Relaxed structures: Pnma PdGe(111) on P6/mmm NbB2(0001)

2 cells of PdGe(111) on 11 of NbB2(0001), with [10-1] along [5-4-10]; the film is strained by +1.1% and −4.1% in the plane and +1.7% along its normal. The learned potential PET-MAD placed the film on the substrate, for up to three pairs of terminations. DFT then relaxed up to 6 Å on each side of the interface, with the rest of the substrate held and the rest of the film rigid, and the same atoms of each slab alone.

The interface (88 B, 40 Ge, 44 Nb and 40 Pd atoms), relaxed in r2SCAN+rVV10:
212
Lattice="-1.5491 8.0495 0 -10.8438 -2.6832 0 0 0 40.32" pbc="T T F"
B -9.296 -1.793 7.127
B -10.845 -0.898 7.127
B -7.746 -0.898 7.127
B -4.648 -0.898 7.127
B -10.846 0.89 7.127
B -7.747 0.89 7.127
B -4.649 0.89 7.127
B -1.551 0.89 7.127
B -9.296 1.786 7.127
B -6.197 1.786 7.127
B -3.099 1.786 7.127
B -9.296 3.573 7.127
B -6.198 3.573 7.127
B -3.1 3.573 7.127
B -10.845 4.469 7.127
B -7.746 4.469 7.127
B -4.648 4.469 7.127
B -1.55 4.469 7.127
B -7.747 6.256 7.127
B -4.649 6.256 7.127
B -1.551 6.256 7.127
B -3.099 7.152 7.127
Nb -9.296 -0.004 8.759
Nb -6.198 -0.003 8.759
Nb -3.099 -0.004 8.759
Nb -10.845 2.68 8.759
Nb -7.747 2.68 8.759
Nb -4.649 2.68 8.759
Nb -1.55 2.68 8.759
Nb -9.296 5.363 8.759
Nb -6.198 5.363 8.759
Nb -3.099 5.363 8.759
Nb -1.55 8.046 8.759
B -9.296 -1.79 10.431
B -10.844 -0.896 10.431
B -7.746 -0.896 10.431
B -4.648 -0.896 10.431
B -10.845 0.893 10.431
B -7.747 0.893 10.431
B -4.648 0.893 10.431
B -1.55 0.893 10.431
B -9.295 1.787 10.431
B -6.197 1.787 10.431
B -3.099 1.787 10.431
B -9.296 3.576 10.431
B -6.198 3.576 10.431
B -3.099 3.576 10.431
B -10.844 4.47 10.431
B -7.746 4.47 10.431
B -4.648 4.47 10.431
B -1.549 4.47 10.431
B -7.747 6.259 10.431
B -4.648 6.259 10.431
B -1.55 6.259 10.431
B -3.099 7.153 10.431
Nb -9.295 0 12.089
Nb -6.197 0 12.089
Nb -3.098 0 12.089
Nb 0 0 12.089
Nb -10.844 2.683 12.089
Nb -7.746 2.683 12.089
Nb -4.647 2.683 12.089
Nb -1.549 2.683 12.089
Nb -9.295 5.366 12.089
Nb -6.197 5.366 12.089
Nb -3.098 5.366 12.089
B -9.295 -1.789 13.749
B -10.844 -0.894 13.749
B -7.746 -0.894 13.749
B -4.647 -0.894 13.749
B -10.844 0.894 13.749
B -7.746 0.894 13.749
B -4.647 0.894 13.749
B -1.549 0.894 13.749
B -9.295 1.789 13.749
B -6.197 1.789 13.749
B -3.098 1.789 13.749
B -9.295 3.578 13.749
B -6.197 3.577 13.749
B -3.098 3.577 13.749
B -10.844 4.472 13.749
B -7.746 4.472 13.749
B -4.647 4.472 13.749
B -1.549 4.472 13.749
B -7.746 6.261 13.749
B -4.647 6.261 13.749
B -1.549 6.261 13.749
B -3.098 7.155 13.749
Nb -9.291 -0.002 15.386
Nb -6.196 -0.002 15.388
Nb -3.091 -0.006 15.395
Nb -10.847 2.69 15.4
Nb -7.738 2.684 15.383
Nb -4.647 2.688 15.399
Nb -1.549 2.682 15.393
Nb -12.389 5.356 15.403
Nb -9.293 5.361 15.396
Nb -6.19 5.357 15.403
Nb -3.097 5.369 15.411
B -9.286 -1.809 17.078
B -10.839 -0.898 17.071
B -7.738 -0.904 17.061
B -4.627 -0.904 17.074
B -10.851 0.903 17.066
B -7.748 0.9 17.066
B -4.636 0.895 17.06
B -1.537 0.885 17.072
B -9.291 1.802 17.064
B -6.208 1.795 17.052
B -3.097 1.796 17.075
B -9.281 3.57 17.084
B -6.202 3.57 17.114
B -3.112 3.585 17.086
B -10.837 4.472 17.108
B -7.729 4.453 17.082
B -4.643 4.472 17.119
B -1.558 4.486 17.084
B -7.727 6.245 17.062
B -4.636 6.252 17.096
B -1.546 6.265 17.116
B -3.079 7.151 17.114
Nb -6.176 0.022 18.533
Nb -9.298 0.001 18.555
Nb -3.068 -0.001 18.595
Nb -4.672 2.639 18.624
Nb -10.826 2.68 18.614
Nb -1.548 2.688 18.572
Nb -9.235 5.347 18.627
Nb -10.839 -2.647 18.712
Nb -6.218 5.378 18.651
Nb -3.093 5.371 18.726
Nb -7.786 2.649 18.758
Ge -8.645 -1.484 20.648
Ge -3.349 3.342 20.706
Ge -6.534 1.259 20.848
Ge -1.602 6.393 20.807
Ge -4.93 6.474 20.817
Pd -6 -1.329 20.893
Ge -9.271 1.34 20.854
Ge -1.421 1.277 20.857
Ge -7.352 4.245 20.946
Pd -0.952 4.04 20.958
Pd -3.978 0.862 21.077
Pd -9.809 3.754 21.078
Pd -10.332 -2.355 22.175
Pd -5.414 3.061 22.18
Pd -3.395 5.164 22.368
Pd -7.996 -0.154 22.618
Ge -7.463 6.547 23.337
Pd -9.717 1.914 23.445
Ge -1.273 3.828 23.368
Pd -3.468 -0.811 23.483
Ge -10.33 4.301 23.602
Ge -4.076 1.547 23.656
Pd -7.752 4.073 23.657
Ge -7.018 1.752 23.773
Ge -2.444 7.001 23.759
Pd -1.522 1.358 23.876
Ge -9.938 -0.621 24.086
Ge -5.301 4.771 24.066
Pd -3.146 3.521 24.92
Pd -7.764 -1.863 24.961
Pd -5.668 0.171 25.237
Pd -11.858 2.849 25.24
Ge -9.755 1.586 26.029
Ge -5.108 6.952 26.029
Pd -7.334 2.328 26.262
Pd -2.687 7.694 26.262
Ge -1.769 1.99 26.403
Ge -7.965 4.673 26.403
Ge -4.701 2.124 26.474
Ge -10.897 4.808 26.474
Pd -9.979 -0.895 26.617
Pd -5.332 4.471 26.617
Ge -7.558 -0.155 26.847
Ge -2.911 5.212 26.847
Pd -0.824 3.925 27.66
Pd -7.021 6.608 27.66
Pd -3.415 0.59 27.975
Pd -9.612 3.273 27.975
Ge -7.471 2.023 28.786
Ge -2.824 7.389 28.786
Pd -5.042 2.77 29.006
Pd -11.239 5.453 29.006
Ge -10.304 -0.221 29.21
Ge -2.45 2.548 29.216
Ge -5.657 5.146 29.21
Ge -8.647 5.231 29.216
Pd -7.688 -0.444 29.366
Pd -3.04 4.922 29.366
Ge -5.258 0.256 29.585
Ge -11.455 2.939 29.585
Pd -9.321 1.688 30.46
Pd -4.673 7.055 30.46
Pd -1.094 1.052 30.618
Pd -7.29 3.735 30.618
Ge -5.087 2.467 31.539
Ge -11.284 5.15 31.539
Pd -2.656 3.126 31.685
Pd -8.853 5.809 31.685
Pd -5.364 -0.01 32.014
Ge -7.938 0.138 31.966
Pd -11.561 2.673 32.014
Ge -3.291 5.504 31.966
Ge -11.013 0.292 32.053
Ge -6.366 5.658 32.053
Ge -2.966 0.748 32.479
Ge -9.162 3.431 32.479
Pd -7.107 2.168 32.91
Pd -2.46 7.535 32.91
Pd -9.563 -1.168 33.252
Pd -4.915 4.198 33.252

The strained slab of Pnma PdGe(111) alone (40 Ge and 40 Pd atoms), relaxed in r2SCAN+rVV10:
80
Lattice="-1.5491 8.0495 0 -10.8438 -2.6832 0 0 0 25.92" pbc="T T F"
Ge -3.297 3.386 6.593
Ge -9.494 6.069 6.593
Ge -6.42 1.183 6.825
Ge -1.773 6.549 6.825
Pd -5.541 -1.154 7.029
Ge -9.208 1.351 6.958
Pd -0.894 4.212 7.029
Ge -4.561 6.718 6.958
Pd -3.696 0.995 7.258
Ge -1.229 1.658 7.315
Pd -9.892 3.678 7.258
Ge -7.425 4.341 7.315
Pd -10.062 -2.267 8.142
Pd -5.415 3.099 8.142
Pd -7.99 -0.277 8.503
Pd -3.343 5.089 8.503
Ge -1.194 3.822 9.387
Ge -7.39 6.505 9.387
Pd -3.408 -0.776 9.587
Pd -9.604 1.907 9.587
Ge -4.031 1.603 9.659
Ge -6.976 1.666 9.697
Ge -10.228 4.287 9.659
Ge -2.328 7.032 9.697
Pd -1.422 1.335 9.947
Pd -7.618 4.018 9.947
Ge -9.858 -0.6 10.114
Ge -5.21 4.767 10.114
Pd -7.732 -1.853 10.999
Pd -3.085 3.513 10.999
Pd -5.635 0.185 11.265
Pd -11.832 2.868 11.265
Ge -9.715 1.577 12.085
Ge -5.067 6.944 12.085
Pd -7.293 2.319 12.317
Pd -2.646 7.685 12.317
Ge -1.728 1.981 12.458
Ge -4.66 2.116 12.529
Ge -7.925 4.664 12.458
Ge -10.857 4.799 12.529
Pd -9.939 -0.904 12.672
Pd -5.292 4.463 12.672
Ge -7.518 -0.164 12.902
Ge -2.87 5.203 12.902
Pd -0.784 3.916 13.715
Pd -6.98 6.599 13.715
Pd -3.375 0.581 14.03
Pd -9.572 3.265 14.03
Ge -7.431 2.014 14.841
Ge -2.784 7.381 14.841
Pd -5.002 2.761 15.061
Pd -11.199 5.445 15.061
Ge -10.264 -0.229 15.265
Ge -2.41 2.539 15.271
Ge -5.617 5.137 15.265
Ge -8.607 5.222 15.271
Pd -7.647 -0.453 15.42
Pd -3 4.914 15.42
Ge -5.218 0.247 15.64
Ge -11.415 2.931 15.64
Pd -9.28 1.679 16.515
Pd -4.633 7.046 16.515
Pd -1.054 1.044 16.673
Pd -7.25 3.727 16.673
Ge -5.047 2.458 17.594
Ge -11.244 5.142 17.594
Pd -2.616 3.117 17.74
Pd -8.812 5.8 17.74
Ge -7.898 0.129 18.021
Ge -3.25 5.496 18.021
Pd -5.324 -0.019 18.069
Ge -10.973 0.283 18.108
Pd -11.521 2.664 18.069
Ge -6.326 5.649 18.108
Ge -2.925 0.739 18.534
Ge -9.122 3.422 18.534
Pd -7.067 2.16 18.965
Pd -2.42 7.526 18.965
Pd -9.522 -1.177 19.307
Pd -4.875 4.189 19.307

The interface (88 B, 40 Ge, 44 Nb and 40 Pd atoms), relaxed in r2SCAN+rVV10:
212
Lattice="-1.5491 8.0495 0 -10.8438 -2.6832 0 0 0 40.32" pbc="T T F"
B -9.296 -1.793 7.264
B -10.845 -0.898 7.264
B -7.746 -0.898 7.264
B -4.648 -0.898 7.264
B -10.846 0.89 7.264
B -7.747 0.89 7.264
B -4.649 0.89 7.264
B -1.551 0.89 7.264
B -9.296 1.786 7.264
B -6.197 1.786 7.264
B -3.099 1.786 7.264
B -9.296 3.573 7.264
B -6.198 3.573 7.264
B -3.1 3.573 7.264
B -10.845 4.469 7.264
B -7.746 4.469 7.264
B -4.648 4.469 7.264
B -1.55 4.469 7.264
B -7.747 6.256 7.264
B -4.649 6.256 7.264
B -1.551 6.256 7.264
B -3.099 7.152 7.264
Nb -9.296 -0.004 8.896
Nb -6.198 -0.003 8.896
Nb -3.099 -0.004 8.896
Nb -10.845 2.68 8.896
Nb -7.747 2.68 8.896
Nb -4.649 2.68 8.896
Nb -1.55 2.68 8.896
Nb -9.296 5.363 8.896
Nb -6.198 5.363 8.896
Nb -3.099 5.363 8.896
Nb -1.55 8.046 8.896
B -9.296 -1.79 10.568
B -10.844 -0.896 10.567
B -7.746 -0.896 10.567
B -4.648 -0.896 10.567
B -10.845 0.893 10.568
B -7.747 0.893 10.568
B -4.648 0.893 10.568
B -1.55 0.893 10.568
B -9.295 1.787 10.567
B -6.197 1.787 10.567
B -3.099 1.787 10.567
B -9.296 3.576 10.568
B -6.198 3.576 10.568
B -3.099 3.576 10.568
B -10.844 4.47 10.567
B -7.746 4.47 10.567
B -4.648 4.47 10.567
B -1.549 4.47 10.567
B -7.747 6.259 10.568
B -4.648 6.259 10.568
B -1.55 6.259 10.568
B -3.099 7.153 10.567
Nb -9.295 0 12.226
Nb -6.197 0 12.226
Nb -3.098 0 12.226
Nb 0 0 12.226
Nb -10.844 2.683 12.226
Nb -7.746 2.683 12.226
Nb -4.647 2.683 12.226
Nb -1.549 2.683 12.226
Nb -9.295 5.366 12.226
Nb -6.197 5.366 12.226
Nb -3.098 5.366 12.226
B -9.295 -1.789 13.886
B -10.844 -0.894 13.886
B -7.746 -0.894 13.886
B -4.647 -0.894 13.886
B -10.844 0.894 13.886
B -7.746 0.894 13.886
B -4.647 0.894 13.886
B -1.549 0.894 13.886
B -9.295 1.789 13.886
B -6.197 1.789 13.886
B -3.098 1.789 13.886
B -9.295 3.578 13.886
B -6.197 3.577 13.886
B -3.098 3.577 13.886
B -10.844 4.472 13.886
B -7.746 4.472 13.886
B -4.647 4.472 13.886
B -1.549 4.472 13.886
B -7.746 6.261 13.886
B -4.647 6.261 13.886
B -1.549 6.261 13.886
B -3.098 7.155 13.886
Nb -9.297 0.005 15.528
Nb -6.193 -0.002 15.541
Nb -3.097 0.003 15.534
Nb -0.005 0.005 15.513
Nb -10.845 2.678 15.533
Nb -7.747 2.682 15.545
Nb -4.648 2.685 15.549
Nb -1.551 2.688 15.52
Nb -9.283 5.356 15.522
Nb -6.197 5.36 15.545
Nb -3.105 5.359 15.537
B -9.291 -1.797 17.163
B -10.866 -0.882 17.191
B -7.735 -0.898 17.196
B -4.639 -0.888 17.213
B -10.852 0.899 17.239
B -7.756 0.899 17.221
B -4.647 0.904 17.239
B -1.547 0.915 17.214
B -9.301 1.789 17.236
B -6.204 1.794 17.241
B -3.098 1.802 17.235
B -9.296 3.572 17.22
B -6.2 3.571 17.248
B -10.843 4.479 17.166
B -1.548 4.456 17.214
B -4.638 6.243 17.217
B -7.744 6.252 17.21
B -1.563 6.265 17.174
B -3.09 7.151 17.206
B -3.09 3.566 17.257
B -7.74 4.458 17.254
B -4.646 4.462 17.261
Nb -10.812 -2.652 18.702
Nb -9.298 -0.077 18.696
Nb -3.073 -0.01 18.699
Nb -10.906 2.765 18.712
Nb -9.312 5.359 18.744
Nb -6.206 -0.007 18.76
Nb -7.75 2.658 18.846
Nb -4.665 2.68 18.801
Nb -6.213 5.405 18.789
Nb -3.044 5.357 18.791
Nb -1.543 2.661 18.938
Pd -10.164 1.38 20.721
Ge -7.927 0.42 20.942
Ge -7.96 6.194 20.949
Pd -4.443 -0.498 20.969
Ge -3.181 1.562 20.985
Ge -6.523 3.866 20.969
Ge -4.026 6.178 20.966
Ge -0.537 1.208 21.064
Ge -9.702 3.807 21.059
Pd -1.488 6.735 21.107
Pd -5.917 1.628 21.282
Pd -8.883 -1.86 21.373
Ge -1.635 4.271 21.391
Pd -4.012 3.732 21.591
Pd -8.354 2.333 22.722
Pd -5.956 5.533 22.715
Pd -2.219 -0.251 22.817
Pd -10.443 0.044 22.902
Ge -1.636 6.454 23.599
Ge -6.273 1.01 23.664
Pd -3.866 1.787 23.848
Pd -9.977 4.374 23.806
Ge -8.983 -1.372 24.091
Pd -1.92 3.945 24.068
Ge -4.477 4.149 24.095
Ge -7.45 4.17 24.134
Ge -1.283 1.528 24.197
Pd -6.474 -1.458 24.316
Ge -4.063 -0.706 24.456
Ge -10.298 1.962 24.459
Pd -8.151 0.686 25.267
Pd -3.438 6.075 25.31
Pd -6.041 2.687 25.611
Pd -12.215 5.371 25.621
Ge -3.921 1.431 26.408
Ge -10.118 4.114 26.408
Pd -1.5 2.173 26.641
Pd -7.697 4.856 26.641
Ge -6.779 -0.848 26.782
Ge -2.131 4.518 26.782
Ge -9.711 -0.714 26.853
Ge -5.063 4.653 26.853
Pd -10.342 1.633 26.996
Pd -5.695 7 26.996
Ge -1.724 -0.309 27.226
Ge -7.921 2.374 27.226
Pd -5.834 1.087 28.039
Pd -12.03 3.77 28.039
Pd -3.724 3.127 28.314
Pd -9.921 5.81 28.314
Ge -1.6 1.867 29.162
Ge -7.796 4.551 29.162
Pd -10.016 -0.087 29.354
Pd -5.368 5.28 29.354
Ge -4.447 -0.397 29.572
Ge -7.427 -0.303 29.629
Ge -10.644 2.286 29.572
Ge -2.779 5.063 29.629
Pd -8.015 2.069 29.769
Pd -3.367 7.436 29.769
Ge -5.585 2.787 29.966
Ge -11.781 5.47 29.966
Pd -3.455 1.541 30.761
Pd -9.652 4.224 30.761
Pd -1.382 3.587 31.036
Pd -7.578 6.271 31.036
Ge -10.133 -0.455 31.91
Ge -5.485 4.912 31.91
Pd -7.738 0.203 32.105
Pd -3.091 5.569 32.105
Pd -5.799 2.371 32.346
Pd -11.995 5.054 32.346
Ge -2.424 -0.242 32.451
Ge -5.029 0.037 32.48
Ge -8.621 2.442 32.451
Ge -11.226 2.72 32.48
Ge -3.409 3.159 32.808
Ge -9.606 5.842 32.808
Pd -1.395 1.794 33.107
Pd -7.591 4.477 33.107

The strained slab of Pnma PdGe(111) alone (40 Ge and 40 Pd atoms), relaxed in r2SCAN+rVV10:
80
Lattice="-1.5491 8.0495 0 -10.8438 -2.6832 0 0 0 25.6" pbc="T T F"
Pd -4.174 -0.724 6.469
Pd -10.37 1.96 6.469
Ge -8.345 0.606 6.815
Ge -3.697 5.972 6.815
Ge -0.607 1.031 7.154
Ge -3.259 1.36 7.165
Ge -6.803 3.714 7.154
Ge -9.456 4.043 7.165
Pd -5.939 1.408 7.313
Pd -12.136 4.091 7.313
Pd -8.747 -1.767 7.534
Pd -4.099 3.6 7.534
Ge -6.304 -1.152 7.623
Ge -1.656 4.214 7.623
Pd -10.458 0.207 8.566
Pd -5.811 5.573 8.566
Pd -2.172 -0.438 8.827
Pd -8.369 2.245 8.827
Ge -6.245 1.008 9.679
Ge -1.598 6.374 9.679
Pd -3.814 1.743 9.844
Pd -10.011 4.426 9.844
Ge -9.066 -1.257 10.003
Ge -1.199 1.506 10.044
Ge -4.418 4.109 10.003
Ge -7.395 4.189 10.044
Pd -6.465 -1.488 10.229
Pd -1.818 3.878 10.229
Ge -4.055 -0.739 10.443
Ge -10.251 1.944 10.443
Pd -8.121 0.672 11.305
Pd -3.474 6.038 11.305
Pd -6.027 2.708 11.581
Pd -12.223 5.391 11.581
Ge -3.915 1.417 12.389
Ge -10.111 4.101 12.389
Pd -1.494 2.159 12.622
Pd -7.69 4.842 12.622
Ge -6.772 -0.862 12.763
Ge -9.704 -0.727 12.834
Ge -2.125 4.504 12.763
Ge -5.057 4.639 12.834
Pd -10.336 1.62 12.977
Pd -5.688 6.986 12.977
Ge -1.718 -0.323 13.207
Ge -7.914 2.36 13.207
Pd -5.828 1.073 14.02
Pd -12.024 3.756 14.02
Pd -3.718 3.113 14.295
Pd -9.914 5.796 14.295
Ge -1.593 1.854 15.142
Ge -7.79 4.537 15.142
Pd -10.009 -0.1 15.334
Pd -5.362 5.266 15.334
Ge -4.441 -0.411 15.553
Ge -7.42 -0.317 15.61
Ge -10.638 2.272 15.553
Ge -2.773 5.049 15.61
Pd -8.008 2.055 15.75
Pd -3.361 7.422 15.75
Ge -5.578 2.773 15.947
Ge -11.775 5.456 15.947
Pd -3.449 1.528 16.742
Pd -9.646 4.211 16.742
Pd -1.375 3.574 17.016
Pd -7.572 6.257 17.016
Ge -10.126 -0.468 17.89
Ge -5.479 4.898 17.89
Pd -7.732 0.189 18.086
Pd -3.085 5.555 18.086
Pd -5.792 2.357 18.327
Pd -11.989 5.041 18.327
Ge -2.418 -0.255 18.431
Ge -8.614 2.428 18.431
Ge -5.023 0.023 18.461
Ge -11.22 2.706 18.461
Ge -3.403 3.145 18.788
Ge -9.599 5.828 18.788
Pd -1.389 1.78 19.088
Pd -7.585 4.463 19.088

The interface (88 B, 40 Ge, 44 Nb and 40 Pd atoms), relaxed in r2SCAN+rVV10:
212
Lattice="-1.5491 8.0495 0 -10.8438 -2.6832 0 0 0 40.32" pbc="T T F"
B -9.296 -1.793 7.183
B -10.845 -0.898 7.182
B -7.746 -0.898 7.182
B -4.648 -0.898 7.182
B -10.846 0.89 7.183
B -7.747 0.89 7.183
B -4.649 0.89 7.183
B -1.551 0.89 7.183
B -9.296 1.786 7.182
B -6.197 1.786 7.182
B -3.099 1.786 7.182
B -9.296 3.573 7.183
B -6.198 3.573 7.183
B -3.1 3.573 7.183
B -10.845 4.469 7.182
B -7.746 4.469 7.182
B -4.648 4.469 7.182
B -1.55 4.469 7.182
B -7.747 6.256 7.183
B -4.649 6.256 7.183
B -1.551 6.256 7.183
B -3.099 7.152 7.182
Nb -9.296 -0.004 8.815
Nb -6.198 -0.003 8.815
Nb -3.099 -0.004 8.815
Nb -10.845 2.68 8.815
Nb -7.747 2.68 8.815
Nb -4.649 2.68 8.815
Nb -1.55 2.68 8.815
Nb -9.296 5.363 8.815
Nb -6.198 5.363 8.815
Nb -3.099 5.363 8.815
Nb -1.55 8.046 8.815
B -9.296 -1.79 10.486
B -10.844 -0.896 10.486
B -7.746 -0.896 10.486
B -4.648 -0.896 10.486
B -10.845 0.893 10.486
B -7.747 0.893 10.486
B -4.648 0.893 10.486
B -1.55 0.893 10.486
B -9.295 1.787 10.486
B -6.197 1.787 10.486
B -3.099 1.787 10.486
B -9.296 3.576 10.486
B -6.198 3.576 10.486
B -3.099 3.576 10.486
B -10.844 4.47 10.486
B -7.746 4.47 10.486
B -4.648 4.47 10.486
B -1.549 4.47 10.486
B -7.747 6.259 10.486
B -4.648 6.259 10.486
B -1.55 6.259 10.486
B -3.099 7.153 10.486
Nb -9.295 0 12.145
Nb -6.197 0 12.145
Nb -3.098 0 12.145
Nb 0 0 12.145
Nb -10.844 2.683 12.145
Nb -7.746 2.683 12.145
Nb -4.647 2.683 12.145
Nb -1.549 2.683 12.145
Nb -9.295 5.366 12.145
Nb -6.197 5.366 12.145
Nb -3.098 5.366 12.145
B -9.295 -1.789 13.805
B -10.844 -0.894 13.805
B -7.746 -0.894 13.805
B -4.647 -0.894 13.805
B -10.844 0.894 13.805
B -7.746 0.894 13.805
B -4.647 0.894 13.805
B -1.549 0.894 13.805
B -9.295 1.789 13.805
B -6.197 1.789 13.805
B -3.098 1.789 13.805
B -9.295 3.578 13.805
B -6.197 3.577 13.805
B -3.098 3.577 13.805
B -10.844 4.472 13.805
B -7.746 4.472 13.805
B -4.647 4.472 13.805
B -1.549 4.472 13.805
B -7.746 6.261 13.805
B -4.647 6.261 13.805
B -1.549 6.261 13.805
B -3.098 7.155 13.805
Nb -4.657 2.68 15.445
Nb -1.537 2.67 15.445
Nb -6.198 5.386 15.435
Nb -3.098 5.362 15.428
Nb -1.552 8.042 15.439
Nb -9.294 -0.001 15.469
Nb -6.202 0.005 15.46
Nb -3.11 0.004 15.461
Nb -10.84 2.669 15.456
Nb -7.743 2.685 15.461
Nb -9.286 5.377 15.457
B -9.29 -1.797 17.133
B -3.089 1.781 17.147
B -9.286 3.587 17.125
B -6.202 3.62 17.118
B -3.08 3.558 17.09
B -1.526 4.438 17.135
B -10.828 4.452 17.113
B -7.733 4.522 17.142
B -4.664 4.487 17.09
B -1.536 6.226 17.097
B -4.681 6.276 17.133
B -3.121 7.153 17.114
B -10.865 -0.917 17.154
B -7.739 -0.88 17.188
B -4.66 -0.882 17.185
B -10.848 0.865 17.171
B -7.747 0.892 17.182
B -4.661 0.898 17.157
B -1.563 0.891 17.172
B -9.292 1.77 17.158
B -6.204 1.788 17.154
B -7.729 6.296 17.198
Nb -3.108 5.339 18.537
Nb -4.64 2.729 18.579
Nb -7.723 2.758 18.623
Nb -1.542 7.978 18.597
Nb -9.341 -0.048 18.693
Nb -3.141 -0.006 18.712
Nb -10.806 2.683 18.711
Nb -9.293 5.357 18.667
Nb -6.193 0.025 18.841
Nb -1.583 2.691 18.832
Nb -6.153 5.361 18.893
Pd -8.302 1.274 20.71
Ge -1.777 4.905 20.707
Pd -6.154 3.067 20.825
Pd -3.592 6.555 20.818
Pd -0.287 0.787 20.907
Ge -10.636 4.593 20.897
Ge -3.937 1.919 20.975
Pd -8.019 5.184 21.172
Pd -4.556 -0.495 21.432
Ge -7.06 -0.584 21.455
Ge -5.377 5.156 21.689
Ge -10.043 -0.033 21.784
Pd -1.79 2.822 21.916
Pd -10.564 2.336 22.068
Ge -2.236 0.343 22.363
Ge -8.154 3.026 22.386
Pd -1.607 6.932 22.948
Pd -6.21 1.359 22.971
Pd -8.719 -1.779 23.153
Pd -4.223 3.532 23.223
Ge -8.202 5.04 24.041
Pd -10.443 0.372 24.312
Ge -2.061 2.325 24.252
Pd -5.752 5.692 24.312
Ge -4.796 -0.01 24.385
Ge -3.117 5.433 24.429
Ge -7.796 0.096 24.527
Ge -11.112 2.777 24.481
Pd -2.197 -0.236 24.79
Pd -8.449 2.467 24.799
Ge -10.596 -2.15 24.883
Ge -6.016 3.16 24.88
Pd -3.924 1.936 25.78
Pd -10.059 4.667 25.762
Pd -6.4 -1.376 26.06
Pd -1.753 3.99 26.06
Ge -10.51 0.019 26.871
Ge -5.862 5.386 26.871
Pd -8.088 0.761 27.104
Pd -3.441 6.127 27.104
Ge -2.523 0.423 27.245
Ge -8.72 3.106 27.245
Ge -5.455 0.558 27.316
Ge -11.652 3.241 27.316
Pd -10.734 -2.462 27.459
Pd -6.087 2.905 27.459
Ge -8.313 -1.721 27.689
Ge -3.665 3.645 27.689
Pd -1.544 2.358 28.492
Pd -7.74 5.041 28.492
Pd -4.103 -0.969 28.779
Pd -10.299 1.714 28.779
Ge -8.178 0.471 29.653
Ge -3.531 5.837 29.653
Pd -5.767 1.208 29.794
Pd -11.963 3.891 29.794
Ge -0.204 0.881 30.074
Ge -3.151 0.953 30.114
Ge -9.347 3.636 30.114
Ge -6.401 3.564 30.074
Pd -8.411 -2.031 30.177
Pd -3.763 3.335 30.177
Ge -5.981 -1.279 30.413
Ge -1.334 4.087 30.413
Pd -10.021 0.126 31.256
Pd -5.373 5.493 31.256
Pd -7.954 2.126 31.611
Pd -3.307 7.492 31.611
Ge -5.897 0.912 32.404
Ge -1.25 6.279 32.404
Pd -3.457 1.566 32.515
Pd -9.653 4.249 32.515
Ge -8.752 -1.454 32.829
Pd -1.561 3.725 32.778
Ge -4.105 3.912 32.829
Pd -7.758 6.408 32.778
Ge -0.749 1.35 32.948
Ge -6.945 4.033 32.948
Ge -3.827 -0.818 33.157
Ge -10.023 1.865 33.157

The strained slab of Pnma PdGe(111) alone (40 Ge and 40 Pd atoms), relaxed in r2SCAN+rVV10:
80
Lattice="-1.5491 8.0495 0 -10.8438 -2.6832 0 0 0 25.92" pbc="T T F"
Pd -8.449 1.127 6.661
Pd -3.802 6.493 6.661
Pd -0.121 0.378 6.97
Pd -6.318 3.061 6.97
Ge -4.223 1.814 7.364
Ge -10.419 4.497 7.364
Ge -7.039 -0.42 7.772
Ge -10.102 -0.241 7.809
Ge -2.391 4.947 7.772
Ge -5.455 5.125 7.809
Pd -1.794 2.603 7.904
Pd -7.991 5.287 7.904
Pd -4.555 -0.572 8.171
Pd -10.751 2.111 8.171
Ge -2.133 0.155 8.357
Ge -8.33 2.839 8.357
Pd -6.144 1.48 9.227
Pd -1.497 6.846 9.227
Pd -8.768 -1.823 9.362
Pd -4.121 3.544 9.362
Ge -2.027 2.296 10.314
Ge -8.223 4.979 10.314
Pd -10.421 0.286 10.445
Pd -5.774 5.653 10.446
Ge -4.792 -0.017 10.646
Ge -10.988 2.666 10.646
Ge -7.791 0.076 10.658
Ge -3.143 5.442 10.658
Pd -2.208 -0.239 10.855
Pd -8.405 2.444 10.855
Ge -10.626 -2.162 11.069
Ge -5.979 3.204 11.069
Pd -3.873 1.944 11.934
Pd -10.07 4.627 11.934
Pd -6.399 -1.392 12.206
Pd -1.752 3.974 12.206
Ge -10.508 0.004 13.018
Ge -5.861 5.37 13.018
Pd -8.087 0.745 13.25
Pd -3.44 6.112 13.25
Ge -2.522 0.407 13.391
Ge -8.719 3.091 13.391
Ge -5.454 0.542 13.462
Ge -11.65 3.225 13.462
Pd -10.733 -2.477 13.605
Pd -6.085 2.889 13.605
Ge -8.311 -1.737 13.835
Ge -3.664 3.629 13.835
Pd -1.542 2.342 14.639
Pd -7.739 5.025 14.639
Pd -4.101 -0.985 14.925
Pd -10.298 1.698 14.925
Ge -8.176 0.455 15.8
Ge -3.529 5.821 15.8
Pd -5.765 1.192 15.94
Pd -11.962 3.875 15.94
Ge -0.203 0.865 16.22
Ge -6.4 3.548 16.22
Pd -8.409 -2.047 16.324
Ge -3.149 0.937 16.261
Pd -3.762 3.319 16.324
Ge -9.346 3.621 16.261
Ge -5.98 -1.295 16.56
Ge -1.333 4.071 16.56
Pd -10.019 0.111 17.403
Pd -5.372 5.477 17.403
Pd -7.953 2.11 17.757
Pd -3.305 7.476 17.757
Ge -5.896 0.896 18.551
Ge -1.248 6.263 18.551
Pd -3.455 1.55 18.662
Pd -9.652 4.233 18.662
Pd -1.56 3.709 18.924
Pd -7.756 6.393 18.924
Ge -8.751 -1.47 18.976
Ge -4.103 3.897 18.976
Ge -0.747 1.334 19.094
Ge -6.944 4.017 19.094
Ge -3.825 -0.834 19.303
Ge -10.022 1.849 19.303
